Relaxed structures from a DFT study of these cases:
- an O vacancy with added 2 H near the interface of amorphous HfO2 on amorphous In3GaZn2O8
- an O vacancy near the interface of amorphous HfO2 on amorphous In3GaZn2O8

They can include metastable forms and reference structures, such as a clean host or a free molecule. Learned potentials proposed many of the starting structures, and made any amorphous part.

A periodic cell (Ga10H2Hf40In30O159Zn20, charge +4), relaxed in HSE06:
261
Lattice="11 0 0 0 11 0 0 0 26.6804" pbc="T T T"
O 4.362 5.73 0.246
In 1.686 9.207 0.187
H 10.949 0.173 0.279
H 5.593 0.105 0.43
O 4.664 0.162 0.71
Ga 0.862 4.119 0.741
O 3.462 8.305 0.66
In 9.458 2.187 1.032
O 10.503 5.433 0.969
O 0.353 7.807 1.063
O 7.49 10.191 1.077
Zn 4.792 2.14 1.235
O 7.026 5.268 1.419
Zn 6.779 7.263 1.447
O 8.737 7.494 1.519
O 0.51 10.414 1.511
In 9.515 9.528 1.705
O 0.44 2.73 1.949
O 1.938 5.09 1.961
In 3.646 6.464 2.009
In 4.539 9.47 2.101
O 9.18 0.585 2.447
In 1.551 1.019 2.405
In 8.864 5.417 2.386
Ga 0.711 6.489 2.361
Zn 7.145 0.435 2.538
O 3.346 2.149 2.541
O 6.304 2.285 2.571
Zn 5.996 4.178 2.577
O 5.301 7.621 2.738
O 9.034 3.354 2.825
O 2.827 10.399 3.023
O 2.122 7.398 3.155
Zn 2.997 3.875 3.38
O 4.576 5.061 3.443
O 5.61 10.637 3.52
O 10.47 6.097 3.659
O 10.245 9.213 3.801
Zn 4.127 0.852 3.894
In 1.422 9.121 3.89
Zn 7.693 2.539 4.044
In 10.921 3.533 4.048
O 0.571 1.352 4.294
O 7.847 5.705 4.255
In 9.826 0.197 4.559
In 5.683 6.646 4.698
In 9.156 7.483 4.685
O 7.206 8.202 4.726
O 1.778 4.07 4.802
O 7.857 0.694 4.871
In 6.537 9.966 5.393
O 3.373 1.319 5.53
O 7.014 3.149 5.739
O 9.719 3.725 5.652
O 3.759 6.956 5.672
Ga 8.021 4.729 5.898
O 1.771 9.231 5.87
In 1.459 1.161 6.316
In 2.556 5.309 6.298
O 4.66 9.745 6.335
O 6.28 5.599 6.362
O 10.599 0.068 6.506
O 9.801 7.997 6.545
Ga 3.321 8.471 6.622
Zn 5.454 3.629 6.93
Ga 4.174 0.43 6.973
In 7.54 1.472 7.045
Zn 0.229 9.191 7.063
O 7.415 10.403 7.206
O 5.486 1.601 7.401
O 3.798 4.312 7.537
O 8.784 5.355 7.467
O 0.952 5.577 7.498
In 10.536 4.018 7.696
O 2.648 0.287 7.935
O 0.811 2.297 7.94
Ga 9.107 7.085 7.96
O 9.064 2.351 8.052
Zn 6.322 6.089 8.206
O 2.834 8.108 8.34
In 10.252 0.616 8.588
O 7.496 7.596 8.732
O 6.312 4.11 8.798
O 0.433 9.812 8.891
Zn 1.438 6.744 9.034
In 6.995 9.675 9.102
O 10.38 7.069 9.286
Zn 2.085 1.97 9.405
Zn 5.394 1.341 9.457
In 4.292 4.483 9.601
In 2.567 9.803 9.581
O 4.984 10.412 9.564
O 7.276 1.305 9.658
O 8.999 10.08 9.73
In 8.003 3.421 9.756
O 10.022 4.274 9.795
O 3.957 2.473 9.893
O 5.262 6.425 9.86
O 2.641 5.688 10.268
Ga 10.465 8.837 10.289
O 10.402 1.229 10.529
O 1.286 8.074 10.726
O 2.3 0.475 10.771
Ga 9.794 5.944 10.786
In 6.994 7.08 11.019
In 3.774 7.211 11.133
In 8.477 0.627 11.223
O 1.638 2.987 11.201
O 8.004 5.298 11.154
O 6.606 9.087 11.152
O 9.149 7.696 11.333
Ga 5.134 10.142 11.543
In 10.599 3.06 11.579
O 3.538 9.167 11.567
Zn 0.728 0.41 11.847
O 8.5 2.732 11.751
In 3.564 1.932 11.94
O 4.051 4.089 12.088
In 2.034 4.806 12.111
O 10.788 9.72 12.108
O 5.433 0.895 12.198
O 10.874 5.263 12.168
O 5.396 6.773 12.556
In 1.326 8.364 12.803
Zn 8.07 4.247 12.886
O 8.035 10.72 12.981
In 9.118 8.832 13.095
O 10.849 1.559 13.165
Ga 4.999 5.104 13.249
O 2.6 6.625 13.189
O 2.663 1.041 13.61
O 5.204 9.873 13.665
O 6.417 4.1 13.768
O 10.704 7.53 13.876
O 1.254 3.972 13.958
Zn 5.878 8.071 13.989
O 7.733 7.748 14.074
Hf 6.401 0.396 14.182
O 9.209 4.652 14.4
Hf 10.997 5.62 14.354
Zn 3.395 10.382 14.363
Zn 9.83 0.767 14.68
Hf 1.222 2.074 14.675
O 2.239 8.794 14.7
O 4.374 5.297 15.003
O 5.256 1.929 15.063
Hf 3.193 6.987 15.305
O 0.563 0.021 15.401
O 8.148 0.346 15.367
Zn 8.316 6.707 15.518
O 10.45 2.459 15.671
Hf 5.882 3.879 15.724
O 4.923 8 15.691
O 1.526 5.941 15.803
O 2.511 2.384 16.238
O 5.901 10.753 16.176
O 7.547 2.754 16.341
O 10.042 5.947 16.264
Hf 9.262 3.892 16.394
O 7.073 5.377 16.377
O 3.192 10.685 16.371
Hf 1.381 9.755 16.633
Hf 4.398 1.222 16.788
O 7.695 7.911 17.037
Hf 5.909 8.936 17.221
Hf 7.881 0.874 17.268
O 4.763 3.394 17.347
O 2.589 7.788 17.281
O 10.89 8.259 17.307
O 0.168 4.082 17.598
Hf 0.672 6.371 17.6
O 9.624 10.651 17.65
Hf 2.01 3.247 17.928
O 8.685 4.582 18.237
O 6.002 1.255 18.269
Hf 7.128 5.969 18.337
Hf 9.137 8.773 18.265
O 9.243 1.98 18.367
O 5.371 7.267 18.352
O 7.34 10.043 18.449
O 1.397 10.574 18.526
O 3.409 1.85 18.666
O 2.253 5.136 18.678
O 4.716 9.74 18.763
O 0.877 2.05 19.128
Hf 3.592 8.014 19.119
Hf 10.496 0.475 19.314
Hf 5.265 2.952 19.361
Hf 10.101 3.615 19.409
O 8.422 7.142 19.417
O 6.164 4.702 19.456
O 10.748 5.834 19.497
O 1.546 7.66 19.687
O 10.189 9.329 19.925
Hf 2.636 0.518 20.022
Hf 6.253 10.946 20.067
O 6.825 2.155 20.475
Hf 1.606 5.728 20.573
O 3.748 6.6 20.572
O 4.59 0.99 20.719
O 3.006 9.543 20.724
O 9.876 1.942 20.825
O 8.809 4.454 20.782
O 0.776 0.08 21.015
O 0.608 3.96 20.977
O 8.025 10.772 20.972
O 4.333 3.655 21.072
Hf 9.4 6.345 21.063
Hf 0.841 8.981 21.111
O 2.392 1.855 21.609
O 5.89 9.55 21.654
Hf 7.527 3.356 21.84
O 0.218 6.987 21.853
O 7.98 7.517 21.949
Hf 0.468 2.127 21.995
Hf 4.475 5.469 22.098
O 6.514 5.045 22.373
Hf 7.941 9.451 22.392
O 2.376 5.634 22.463
Hf 4.148 2.164 22.564
Hf 4.096 9.139 22.584
O 10.04 9.326 22.741
O 2.053 8.599 22.832
O 9.107 5.518 23.042
O 4.13 0.086 23.156
O 6.194 2.193 23.183
O 4.871 7.26 23.2
O 8.684 2.861 23.505
O 4.139 4.05 23.558
O 0.437 0.71 23.71
O 0.465 3.262 23.734
Hf 7.367 6.41 23.686
Hf 1.444 6.89 23.726
O 7.247 8.407 24.185
O 8.411 10.858 24.24
O 3.153 1.935 24.508
Hf 9.859 4.307 24.513
Hf 10.433 10.135 24.461
Hf 7.427 1.645 24.62
O 4.006 9.171 24.755
O 0.074 5.935 24.926
O 5.913 5.711 25
O 2.89 6.292 24.978
O 0.581 8.507 25.148
Hf 3.987 0.152 25.163
Hf 1.139 1.92 25.219
O 6.11 0.216 25.362
Hf 3.832 4.29 25.509
O 8.54 5.78 25.503
Hf 4.604 7.295 25.471
Hf 7.305 9.587 25.839
O 9.297 9.039 26.05
O 2.15 0.14 26.052
O 10.521 0.674 26.203
O 7.984 2.713 26.219
O 10.64 3.227 26.154
O 5.223 3.123 26.346
O 2.174 3.478 26.295
Zn 6.834 4.488 26.33
Hf 10.061 7.072 26.321
O 6.065 8.22 26.604

A periodic cell (Ga10H2Hf40In30O159Zn20, charge +2), relaxed in HSE06:
261
Lattice="11 0 0 0 11 0 0 0 26.6804" pbc="T T T"
O 5.203 3.297 0.036
H 8.126 1.454 0.141
In 1.772 9.239 0.246
O 4.34 5.76 0.359
O 4.136 0.15 0.571
O 3.546 8.313 0.642
Ga 0.832 4.117 0.697
O 10.428 5.484 0.878
In 9.712 1.867 0.981
O 0.338 7.828 1.116
Zn 4.749 1.841 1.178
O 6.847 9.944 1.224
O 7.113 5.45 1.321
H 7.085 2.452 1.554
Zn 5.457 4.522 1.609
Zn 6.885 7.54 1.602
In 9.875 9.351 1.809
O 0.86 10.291 1.821
O 0.546 2.679 1.93
O 1.91 5.12 1.886
In 4.777 9.676 1.981
In 3.594 6.659 2.082
O 6.527 2.14 2.277
O 8.718 7.616 2.272
O 9.255 0.269 2.413
In 8.832 5.289 2.402
Ga 0.671 6.448 2.376
In 1.756 1.044 2.491
Zn 7.294 0.235 2.582
O 3.506 2.186 2.674
O 9.092 3.207 2.749
O 5.289 7.745 2.774
O 2.037 7.366 3.234
O 3.086 10.428 3.18
Zn 3.045 3.956 3.332
O 4.621 5.109 3.26
O 10.506 5.83 3.642
O 5.716 10.754 3.662
In 1.57 9.207 3.87
O 10.41 9.172 3.95
Zn 7.693 2.551 3.959
In 10.949 3.561 4.041
Zn 4.195 0.857 4.07
O 0.63 1.349 4.318
O 7.865 5.641 4.271
In 9.108 7.472 4.523
In 9.909 0.154 4.551
In 5.699 6.548 4.64
O 7.962 0.707 4.836
O 1.832 4.069 4.771
O 7.145 8.099 4.906
In 6.534 9.914 5.433
O 3.407 1.344 5.675
O 6.987 3.1 5.653
O 9.716 3.653 5.654
O 3.768 6.912 5.672
Ga 8.014 4.676 5.88
O 1.823 9.257 5.895
In 1.476 1.105 6.349
In 2.556 5.28 6.298
O 6.237 5.494 6.345
O 4.686 9.714 6.442
O 10.612 0.034 6.524
O 9.801 7.89 6.452
Ga 3.338 8.432 6.631
In 7.589 1.46 6.917
Zn 5.442 3.577 6.917
Zn 0.196 9.123 6.976
Ga 4.203 0.394 7.087
O 7.481 10.4 7.197
O 5.55 1.567 7.424
O 3.78 4.256 7.54
O 8.742 5.284 7.478
O 0.941 5.518 7.497
In 10.518 3.962 7.685
Ga 9.098 7.035 7.889
O 2.647 0.26 8.007
O 0.795 2.252 7.954
O 9.041 2.303 8.053
Zn 6.329 6.043 8.168
O 2.836 8.049 8.352
In 10.227 0.56 8.584
O 7.494 7.567 8.696
O 6.301 4.065 8.807
O 0.397 9.733 8.844
Zn 1.417 6.699 9.014
In 7.006 9.663 9.081
O 10.347 7.019 9.255
Zn 2.079 1.917 9.403
Zn 5.441 1.352 9.477
O 5.024 10.414 9.539
In 4.283 4.447 9.586
In 2.501 9.745 9.578
O 7.3 1.273 9.735
O 8.992 10.043 9.747
In 7.995 3.364 9.756
O 10.012 4.223 9.791
O 5.256 6.393 9.824
O 3.955 2.433 9.89
O 2.631 5.654 10.257
Ga 10.436 8.782 10.26
O 10.406 1.19 10.522
O 1.258 8.035 10.708
O 2.282 0.425 10.778
Ga 9.774 5.895 10.763
In 6.985 7.044 10.968
O 7.986 5.258 11.146
In 3.773 7.177 11.102
O 6.602 9.049 11.14
O 1.634 2.958 11.195
In 8.505 0.589 11.264
O 9.134 7.649 11.321
O 3.541 9.135 11.517
Ga 5.133 10.121 11.508
In 10.597 3.025 11.578
O 8.508 2.706 11.776
Zn 0.721 0.366 11.861
In 3.545 1.905 11.927
O 4.04 4.063 12.081
In 2.022 4.782 12.106
O 10.766 9.677 12.095
O 5.411 0.87 12.196
O 10.86 5.234 12.155
O 5.391 6.741 12.528
In 1.299 8.313 12.784
Zn 8.043 4.217 12.893
O 8.028 10.675 13.009
In 9.101 8.784 13.085
O 10.822 1.516 13.157
Ga 4.974 5.086 13.247
O 2.59 6.599 13.166
O 2.627 1.006 13.575
O 5.187 9.845 13.644
O 6.388 4.085 13.78
O 1.237 3.939 13.945
O 10.684 7.489 13.863
Zn 5.866 8.045 13.95
O 7.719 7.736 14.102
Hf 6.367 0.388 14.18
Zn 3.374 10.355 14.311
O 9.188 4.611 14.405
Hf 10.972 5.581 14.355
Zn 9.804 0.735 14.69
Hf 1.202 2.039 14.667
O 2.222 8.761 14.662
O 4.326 5.286 14.988
O 5.231 1.91 15.076
Hf 3.159 6.983 15.317
O 8.096 0.425 15.369
O 0.511 10.963 15.388
O 10.451 2.445 15.644
Zn 8.298 6.698 15.552
Hf 5.835 3.881 15.743
O 4.912 7.967 15.661
O 1.502 5.926 15.795
O 2.488 2.358 16.211
O 10.024 5.94 16.246
O 5.885 10.735 16.155
O 3.145 10.691 16.278
O 7.499 2.791 16.368
Hf 9.26 3.857 16.403
O 6.975 5.422 16.378
Hf 1.387 9.726 16.628
Hf 4.367 1.181 16.806
O 7.677 7.915 17.066
Hf 5.855 8.918 17.177
Hf 7.823 0.9 17.284
O 4.675 3.39 17.327
O 2.543 7.81 17.284
O 10.835 8.275 17.365
O 0.184 4.105 17.569
Hf 0.666 6.398 17.604
O 9.516 10.653 17.655
Hf 2.064 3.298 17.885
O 9.294 2.056 18.2
O 8.666 4.633 18.203
O 5.973 1.246 18.273
Hf 7.099 5.998 18.335
Hf 9.083 8.781 18.335
O 5.339 7.36 18.4
O 4.546 9.875 18.526
O 7.274 10.014 18.511
O 1.339 10.645 18.458
O 3.401 1.86 18.652
O 2.223 5.175 18.681
O 0.936 2.12 19.107
Hf 10.535 0.54 19.187
Hf 3.625 8.126 19.286
Hf 5.272 2.953 19.374
Hf 10.102 3.654 19.369
O 6.031 4.769 19.351
O 10.727 5.876 19.48
O 8.38 7.153 19.484
O 1.53 7.714 19.741
Hf 2.557 0.621 20.04
O 10.06 9.442 20.02
Hf 5.993 10.701 20.023
O 6.86 2.342 20.449
Hf 1.581 5.768 20.577
O 3.671 6.569 20.607
O 4.561 1.002 20.697
O 9.853 1.917 20.651
O 8.784 4.47 20.703
O 2.799 9.67 20.726
O 5.214 9.043 20.905
O 0.697 0.161 20.962
O 0.526 3.992 20.984
O 4.324 3.619 21.087
Hf 9.378 6.319 21.085
Hf 0.785 9.057 21.181
O 7.436 10.667 21.4
O 2.352 1.87 21.697
Hf 7.553 3.417 21.877
O 0.179 6.962 21.885
Hf 0.355 2.132 21.98
Hf 4.449 5.423 22.102
O 8.151 7.622 22.059
O 6.468 5.125 22.291
O 2.341 5.567 22.473
Hf 4.058 9.071 22.544
Hf 4.177 2.104 22.586
Hf 8.348 9.531 22.629
O 2.096 8.51 22.823
O 10.35 9.423 22.851
O 8.877 5.354 23.036
O 4.293 0.012 23.1
O 6.266 2.249 23.209
O 8.946 2.558 23.197
O 4.98 7.241 23.164
O 0.451 0.789 23.62
O 4.139 3.993 23.574
Hf 7.219 6.571 23.625
O 0.487 3.275 23.733
Hf 1.444 6.807 23.737
O 7.22 8.657 24.107
Hf 9.773 4.159 24.421
O 8.652 10.852 24.389
Hf 7.568 1.687 24.565
O 3.267 1.868 24.59
O 4.105 9.097 24.736
Hf 10.745 10.273 24.711
O 0.009 5.835 24.819
O 5.796 5.682 24.96
O 2.917 6.221 24.993
Hf 4.032 0.059 25.183
Hf 1.162 1.941 25.173
O 0.573 8.354 25.21
O 6.195 0.294 25.339
O 8.033 3.482 25.359
O 8.459 6.36 25.38
Hf 3.885 4.296 25.524
O 1.961 10.756 25.493
Hf 4.601 7.311 25.559
Hf 7.329 9.656 25.921
O 10.779 0.706 26.189
O 10.629 3.23 26.15
Zn 7.141 4.979 26.162
Hf 10.161 7.064 26.183
O 2.186 3.502 26.253
O 9.307 9.094 26.348
O 6.277 8.005 26.448

A periodic cell (Ga10H2Hf40In30O159Zn20), relaxed in HSE06:
261
Lattice="11 0 0 0 11 0 0 0 26.6804" pbc="T T T"
O 5.248 3.339 0.053
O 4.321 5.802 0.322
In 1.75 9.198 0.263
O 4.123 0.169 0.531
Ga 0.808 4.08 0.712
O 3.548 8.322 0.664
In 9.546 1.909 0.873
O 10.425 5.472 0.917
H 8.317 3.134 0.964
O 0.312 7.821 1.113
Zn 4.775 1.84 1.156
O 6.763 10.055 1.192
O 7.084 5.42 1.389
Zn 6.873 7.457 1.575
In 9.823 9.398 1.795
O 0.797 10.302 1.778
O 0.423 2.648 1.869
O 1.897 5.089 1.911
Zn 5.773 4.122 2.007
In 4.762 9.665 1.973
In 3.658 6.585 2.083
O 8.692 7.664 2.268
O 9.153 0.32 2.377
Zn 7.161 0.451 2.449
In 1.662 1.062 2.438
In 8.839 5.155 2.425
Ga 0.674 6.452 2.366
O 3.391 2.208 2.584
O 6.249 2.257 2.555
O 5.303 7.728 2.793
O 3.038 10.456 3.149
O 9.14 3.247 3.223
O 2.074 7.37 3.192
Zn 3.009 3.954 3.312
O 4.635 5.068 3.313
O 10.5 5.896 3.654
O 5.698 10.732 3.652
Zn 4.224 0.95 3.928
In 1.59 9.194 3.891
Zn 7.535 2.524 4.012
O 10.425 9.236 3.955
In 10.939 3.629 4.182
O 0.605 1.408 4.324
O 7.866 5.663 4.302
In 9.876 0.226 4.498
In 9.106 7.496 4.476
In 5.729 6.553 4.65
O 1.855 4.063 4.825
O 7.938 0.694 4.923
O 7.158 8.104 4.972
In 6.555 9.945 5.408
O 3.405 1.363 5.573
O 3.795 6.901 5.739
O 7.056 3.117 5.783
O 9.809 3.849 5.863
Ga 8.058 4.708 5.921
O 1.843 9.15 5.935
In 1.471 1.23 6.31
In 2.59 5.277 6.334
O 6.219 5.482 6.356
O 9.799 7.918 6.439
O 4.694 9.723 6.444
O 10.633 0.089 6.513
Ga 3.385 8.421 6.687
Zn 5.463 3.589 6.921
Zn 0.177 9.176 6.938
Ga 4.188 0.426 6.969
In 7.6 1.444 6.98
O 7.452 10.391 7.234
O 5.533 1.554 7.427
O 3.774 4.195 7.568
O 8.627 5.371 7.594
O 0.991 5.577 7.553
In 10.533 4.048 7.797
O 2.651 0.338 7.937
Ga 9.071 7.129 7.893
O 0.805 2.315 7.969
O 9.042 2.301 8.131
Zn 6.481 6 8.165
O 2.986 8.081 8.489
In 10.276 0.586 8.59
O 7.492 7.645 8.741
O 6.311 4.006 8.842
O 0.445 9.747 8.84
Zn 1.382 6.738 9.056
In 6.996 9.727 9.123
O 10.321 7.053 9.261
Zn 5.401 1.332 9.449
Zn 2.076 2.012 9.412
In 2.545 9.892 9.521
In 4.324 4.438 9.596
O 4.922 10.407 9.599
O 7.259 1.182 9.765
In 7.999 3.337 9.787
O 10.009 4.25 9.841
O 5.341 6.358 9.761
O 9.032 10.058 9.757
O 3.957 2.442 9.919
O 2.683 5.681 10.244
Ga 10.456 8.803 10.267
O 10.423 1.232 10.533
In 3.812 7.353 10.69
O 1.236 7.983 10.714
O 2.268 0.493 10.772
Ga 9.762 5.934 10.783
In 6.989 7.077 11
O 6.547 9.072 11.138
O 1.629 3.015 11.189
O 7.979 5.284 11.165
In 8.543 0.588 11.278
O 9.124 7.681 11.338
In 10.604 3.059 11.641
O 3.472 9.14 11.557
Ga 5.083 10.14 11.561
O 8.499 2.712 11.786
Zn 0.724 0.381 11.873
In 3.539 1.944 11.953
O 4.033 4.076 12.09
In 2.038 4.841 12.087
O 10.79 9.685 12.085
O 5.391 0.894 12.227
O 10.864 5.272 12.155
O 5.258 6.803 12.45
In 1.327 8.32 12.776
Zn 8.073 4.258 12.908
O 8.027 10.665 13.01
In 9.111 8.791 13.111
O 10.792 1.51 13.164
Ga 4.972 5.147 13.208
O 2.269 6.495 13.398
O 2.6 0.997 13.562
O 5.169 9.852 13.63
O 6.394 4.157 13.749
O 1.21 3.903 13.917
O 10.667 7.557 13.907
Zn 5.815 8.031 13.922
O 7.675 7.689 14.029
Hf 6.355 0.399 14.181
Zn 3.365 10.362 14.328
O 9.262 4.63 14.38
Hf 0.067 5.643 14.36
Zn 9.796 0.72 14.72
Hf 1.185 2.039 14.671
O 2.234 8.77 14.668
O 5.231 1.936 15.049
O 4.33 5.313 14.959
Hf 3.118 6.967 15.349
O 8.075 0.428 15.369
O 0.495 10.943 15.375
Zn 8.309 6.72 15.521
O 4.885 7.974 15.644
O 10.445 2.424 15.662
Hf 5.838 3.908 15.714
O 1.527 5.838 15.899
O 5.844 10.742 16.124
O 2.485 2.389 16.192
O 10.04 5.976 16.23
O 7.508 2.816 16.322
O 6.974 5.448 16.347
O 3.122 10.727 16.279
Hf 9.278 3.887 16.373
Hf 1.382 9.72 16.631
Hf 4.351 1.221 16.788
O 7.659 7.942 17.025
Hf 5.822 8.926 17.16
Hf 7.805 0.931 17.282
O 4.688 3.405 17.299
O 2.506 7.824 17.27
O 10.815 8.297 17.367
O 0.151 4.11 17.569
O 9.486 10.668 17.638
Hf 0.655 6.428 17.65
Hf 2.027 3.319 17.873
O 5.946 1.26 18.241
O 9.264 2.066 18.19
O 8.65 4.646 18.167
Hf 7.088 6.004 18.314
Hf 9.051 8.794 18.32
O 5.326 7.361 18.383
O 1.318 10.652 18.44
O 4.526 9.872 18.509
O 7.245 10.028 18.494
O 3.38 1.889 18.634
O 2.216 5.164 18.705
O 0.912 2.119 19.075
Hf 10.516 0.544 19.17
O 6.021 4.77 19.323
Hf 3.638 8.124 19.334
Hf 5.249 2.962 19.374
Hf 10.067 3.659 19.362
O 10.705 5.872 19.473
O 8.365 7.159 19.452
O 1.523 7.694 19.716
Hf 2.536 0.633 20.027
O 10.031 9.448 20.003
Hf 5.958 10.693 20.016
O 6.853 2.333 20.396
O 9.831 1.909 20.618
Hf 1.562 5.757 20.602
O 4.538 1.006 20.671
O 8.735 4.472 20.676
O 3.661 6.571 20.653
O 2.764 9.674 20.703
O 0.674 0.158 20.939
O 5.155 9.017 20.863
O 0.492 3.987 20.958
O 4.341 3.63 21.112
Hf 9.348 6.312 21.087
Hf 0.763 9.052 21.168
O 7.377 10.62 21.403
O 2.324 1.893 21.655
Hf 7.506 3.402 21.862
O 0.16 6.951 21.858
Hf 0.319 2.123 21.971
O 8.1 7.589 22.032
Hf 4.431 5.418 22.18
O 6.452 5.108 22.327
O 2.307 5.545 22.487
Hf 4.019 9.046 22.547
Hf 4.145 2.1 22.604
Hf 8.349 9.485 22.607
O 2.067 8.493 22.792
O 10.362 9.393 22.821
O 8.888 5.373 23.008
O 6.223 2.212 23.129
O 8.935 2.55 23.121
O 4.208 10.986 23.054
O 4.989 7.248 23.176
O 0.449 0.78 23.589
O 4.121 3.981 23.629
O 0.454 3.283 23.681
Hf 7.239 6.539 23.687
Hf 1.42 6.804 23.764
O 7.303 8.609 24.143
O 8.663 10.816 24.262
Hf 9.722 4.158 24.417
Hf 7.56 1.589 24.485
O 3.199 1.82 24.544
O 4.022 9.071 24.718
Hf 10.749 10.268 24.702
O 10.985 5.834 24.821
O 5.81 5.685 24.987
O 2.91 6.251 24.968
O 6.092 0.219 25.149
Hf 1.114 1.981 25.144
Hf 3.963 0.03 25.163
O 0.547 8.328 25.199
O 7.975 3.397 25.258
O 8.457 6.209 25.421
O 1.872 10.722 25.503
Hf 3.893 4.328 25.605
Hf 4.619 7.322 25.583
Hf 7.331 9.756 25.932
O 10.682 0.769 26.119
O 10.663 3.291 26.063
Hf 10.122 7.039 26.198
O 2.201 3.479 26.274
Zn 7.001 4.736 26.257
O 9.306 9.095 26.331
H 8.063 0.844 26.396
O 6.279 8.065 26.464
